Relaxed structures: F-43m BP(110) on R-3m AgScO2(01-12)

3 cells of BP(110) on 2 of AgScO2(01-12), with [1-10] along [2-1-10]; the film is strained by −0.1% and −4.9% in the plane and +1.4% along its normal. The learned potential PET-MAD placed the film on the substrate, for up to three pairs of terminations. DFT then relaxed up to 6 Å on each side of the interface, with the rest of the substrate held and the rest of the film rigid, and the same atoms of each slab alone.

The interface (14 Ag, 42 B, 28 O, 42 P and 14 Sc atoms), relaxed in r2SCAN+rVV10:
140
Lattice="3.1994 0 0 0 12.9208 0 0 0 53.76" pbc="T T F"
O 3.198 3.623 6.801
O 3.198 10.083 6.801
Ag 3.199 1.649 7.381
Sc 1.601 4.682 7.391
Ag 3.199 8.11 7.381
Sc 1.601 11.142 7.391
O 0 6.079 7.826
O 0 12.54 7.826
O 1.6 4.469 9.405
O 1.6 10.929 9.405
Sc 0 5.757 9.91
Sc 0 12.217 9.91
Ag 1.601 2.486 9.987
Ag 1.601 8.946 9.987
O 1.601 0.5 10.522
O 1.601 6.96 10.522
O 0 5.272 11.981
O 0 11.732 11.981
Sc 1.6 0.061 12.572
Ag 0 3.292 12.572
Sc 1.6 6.522 12.572
Ag 0 9.752 12.572
O 0 1.311 13.163
O 0 7.772 13.163
O 1.6 6.064 14.636
O 1.6 12.525 14.636
Sc 0 0.854 15.227
Ag 1.6 4.084 15.227
Sc 0 7.314 15.227
Ag 1.6 10.544 15.227
O 1.6 2.103 15.818
O 1.6 8.564 15.818
O 0 0.396 17.291
O 0 6.856 17.291
Sc 1.6 1.646 17.882
Ag 0 4.876 17.882
Sc 1.6 8.106 17.882
Ag 0 11.336 17.882
O 0 2.896 18.473
O 0 9.356 18.473
O 1.599 1.155 19.942
O 1.597 7.7 19.918
Sc 3.199 2.402 20.507
Sc 3.196 8.934 20.545
Ag 1.599 5.734 20.616
Ag 1.596 12.088 20.662
O 1.599 3.706 21.144
O 1.595 10.115 21.412
O 3.192 8.104 22.371
O 3.196 1.987 22.502
Sc 1.595 3.16 23.099
Sc 1.591 9.149 23.302
Ag 0.012 6.192 23.454
Ag 3.193 0.58 24.191
O 3.19 4.077 24.195
O 3.188 9.015 24.63
P 1.592 11.17 25.548
B 3.184 3.5 25.553
P 1.584 6.884 25.628
P 1.584 2.332 25.727
B 3.184 8.047 25.662
B 3.19 12.135 25.883
P 3.183 4.662 27.207
B 1.583 5.77 27.229
B 1.585 10.091 27.295
P 3.185 0.333 27.412
B 1.586 1.406 27.401
P 3.184 9.023 27.362
P 1.583 2.543 28.947
B 3.183 3.629 28.892
P 1.583 6.817 28.904
B 3.183 7.908 28.939
P 1.583 11.132 28.956
B 3.183 12.203 29.007
P 3.182 4.683 30.543
B 1.583 5.768 30.55
P 3.182 0.381 30.588
B 1.582 1.467 30.568
P 3.182 8.968 30.569
B 1.582 10.049 30.566
P 1.582 2.523 32.186
B 3.182 3.607 32.186
P 1.582 6.83 32.186
B 3.182 7.914 32.186
P 1.582 11.137 32.186
B 3.182 12.221 32.186
P 3.182 0.37 33.809
B 1.582 1.454 33.809
P 3.182 4.677 33.809
B 1.582 5.761 33.809
P 3.182 8.984 33.809
B 1.582 10.067 33.809
P 1.582 2.523 35.432
B 3.182 3.607 35.433
P 1.582 6.83 35.432
B 3.182 7.914 35.433
P 1.582 11.137 35.432
B 3.182 12.221 35.433
P 3.182 0.37 37.056
B 1.582 1.454 37.056
P 3.182 4.677 37.056
B 1.582 5.761 37.056
P 3.182 8.984 37.056
B 1.582 10.067 37.056
P 1.582 2.523 38.679
B 3.182 3.607 38.679
P 1.582 6.83 38.679
B 3.182 7.914 38.679
P 1.582 11.137 38.679
B 3.182 12.221 38.679
P 3.182 0.37 40.303
B 1.582 1.454 40.303
P 3.182 4.677 40.303
B 1.582 5.761 40.303
P 3.182 8.984 40.303
B 1.582 10.067 40.303
P 1.582 2.523 41.926
B 3.182 3.607 41.926
P 1.582 6.83 41.926
B 3.182 7.914 41.926
P 1.582 11.137 41.926
B 3.182 12.221 41.926
B 1.583 1.45 43.533
B 1.583 5.757 43.533
B 1.583 10.064 43.533
P 3.183 0.363 43.558
P 3.183 4.67 43.558
P 3.183 8.977 43.558
P 1.582 2.525 45.168
B 3.183 3.602 45.205
P 1.582 6.832 45.168
B 3.183 7.909 45.205
P 1.582 11.139 45.168
B 3.183 12.216 45.205
B 1.58 1.19 46.499
B 1.58 5.497 46.499
B 1.58 9.803 46.499
P 3.18 0.272 46.99
P 3.18 4.579 46.99
P 3.18 8.886 46.99

The strained slab of F-43m BP(110) alone (42 B and 42 P atoms), relaxed in r2SCAN+rVV10:
84
Lattice="3.1994 0 0 0 12.9208 0 0 0 34.56" pbc="T T F"
P 1.546 2.479 6.517
P 1.546 6.786 6.517
P 1.546 11.093 6.517
B 3.146 3.406 7.023
B 3.146 7.713 7.024
B 3.146 12.02 7.023
B 1.546 1.526 8.327
B 1.546 5.833 8.327
B 1.546 10.141 8.327
P 3.146 0.446 8.352
P 3.146 4.752 8.352
P 3.146 9.06 8.352
P 1.546 2.596 9.963
B 3.146 3.681 9.993
P 1.546 6.903 9.962
B 3.146 7.988 9.993
P 1.546 11.21 9.962
B 3.146 12.295 9.993
P 3.146 0.449 11.603
B 1.546 1.532 11.596
P 3.146 4.756 11.603
B 1.546 5.839 11.596
P 3.146 9.063 11.603
B 1.546 10.146 11.596
P 1.546 2.601 13.219
B 3.145 3.684 13.22
P 1.546 6.908 13.219
B 3.145 7.991 13.22
P 1.546 11.215 13.219
B 3.145 12.298 13.22
P 3.146 0.447 14.843
B 1.546 1.531 14.843
P 3.146 4.754 14.843
B 1.546 5.838 14.843
P 3.146 9.061 14.843
B 1.546 10.145 14.843
P 1.546 2.601 16.466
B 3.145 3.684 16.466
P 1.546 6.908 16.466
B 3.145 7.991 16.466
P 1.546 11.215 16.466
B 3.145 12.298 16.466
P 3.146 0.447 18.09
B 1.546 1.531 18.09
P 3.146 4.754 18.09
B 1.546 5.838 18.09
P 3.146 9.061 18.09
B 1.546 10.145 18.09
P 1.546 2.601 19.713
B 3.145 3.684 19.713
P 1.546 6.908 19.713
B 3.145 7.991 19.713
P 1.546 11.215 19.713
B 3.145 12.298 19.713
P 3.146 0.447 21.336
B 1.546 1.531 21.337
P 3.146 4.754 21.336
B 1.546 5.838 21.337
P 3.146 9.061 21.336
B 1.546 10.145 21.337
P 1.546 2.601 22.96
B 3.145 3.684 22.96
P 1.546 6.908 22.96
B 3.145 7.991 22.96
P 1.546 11.215 22.96
B 3.145 12.298 22.96
P 3.147 0.441 24.591
B 1.547 1.527 24.567
P 3.147 4.748 24.591
B 1.547 5.834 24.567
P 3.147 9.055 24.591
B 1.547 10.141 24.567
P 1.546 2.603 26.202
B 3.147 3.679 26.239
P 1.546 6.91 26.202
B 3.147 7.987 26.239
P 1.546 11.217 26.202
B 3.147 12.293 26.239
B 1.544 1.267 27.532
B 1.544 5.574 27.532
B 1.544 9.881 27.532
P 3.144 0.35 28.024
P 3.144 4.657 28.024
P 3.144 8.964 28.024
